Relaxed surfaces of MoZr2N2 (P4/nmm)

Miller indices refer to the conventional cell with roughly a = 3.2 Å, c = 12.3 Å. A slab's termination, or an adsorbate's site, needn't be the most stable one. Unless it was free, the lattice is the bulk crystal's, which may come from another functional.

A (001) slab (2 Mo, 4 N and 4 Zr atoms), relaxed in r2SCAN:
10
Lattice="3.2362 0 0 0 3.2362 0 0 0 25.0847" pbc="T T F"
N 2.427 2.427 7.5
Zr 0.809 0.809 7.638
N 0.809 0.809 9.7
Zr 2.427 2.427 9.906
Mo 0.809 0.809 11.847
Mo 2.427 2.427 13.238
Zr 0.809 0.809 15.179
N 2.427 2.427 15.385
Zr 2.427 2.427 17.446
N 0.809 0.809 17.585

A (001) slab with N4Zr4 beyond the crystal's formula (2 Mo, 8 N and 8 Zr atoms), relaxed in r2SCAN:
18
Lattice="3.2362 0 0 0 3.2362 0 0 0 34.3594" pbc="T T F"
N 2.427 2.427 7.482
Zr 0.809 0.809 7.671
Zr 2.427 2.427 9.834
N 0.809 0.809 9.858
Zr 0.809 0.809 12.146
N 2.427 2.427 12.176
N 0.809 0.809 14.342
Zr 2.427 2.427 14.541
Mo 0.809 0.809 16.503
Mo 2.427 2.427 17.857
Zr 0.809 0.809 19.819
N 2.427 2.427 20.018
N 0.809 0.809 22.183
Zr 2.427 2.427 22.214
Zr 0.809 0.809 24.525
N 2.427 2.427 24.502
Zr 2.427 2.427 26.689
N 0.809 0.809 26.877

A (001) slab with N2Zr2 beyond the crystal's formula (2 Mo, 6 N and 6 Zr atoms), relaxed in r2SCAN:
14
Lattice="3.2362 0 0 0 3.2362 0 0 0 29.7366" pbc="T T F"
N 0.809 0.809 7.484
Zr 2.427 2.427 7.628
Zr 0.809 0.809 9.828
N 2.427 2.427 9.845
N 0.809 0.809 12.041
Zr 2.427 2.427 12.227
Mo 0.809 0.809 14.2
Mo 2.427 2.427 15.537
Zr 0.809 0.809 17.51
N 2.427 2.427 17.695
N 0.809 0.809 19.891
Zr 2.427 2.427 19.909
Zr 0.809 0.809 22.109
N 2.427 2.427 22.252
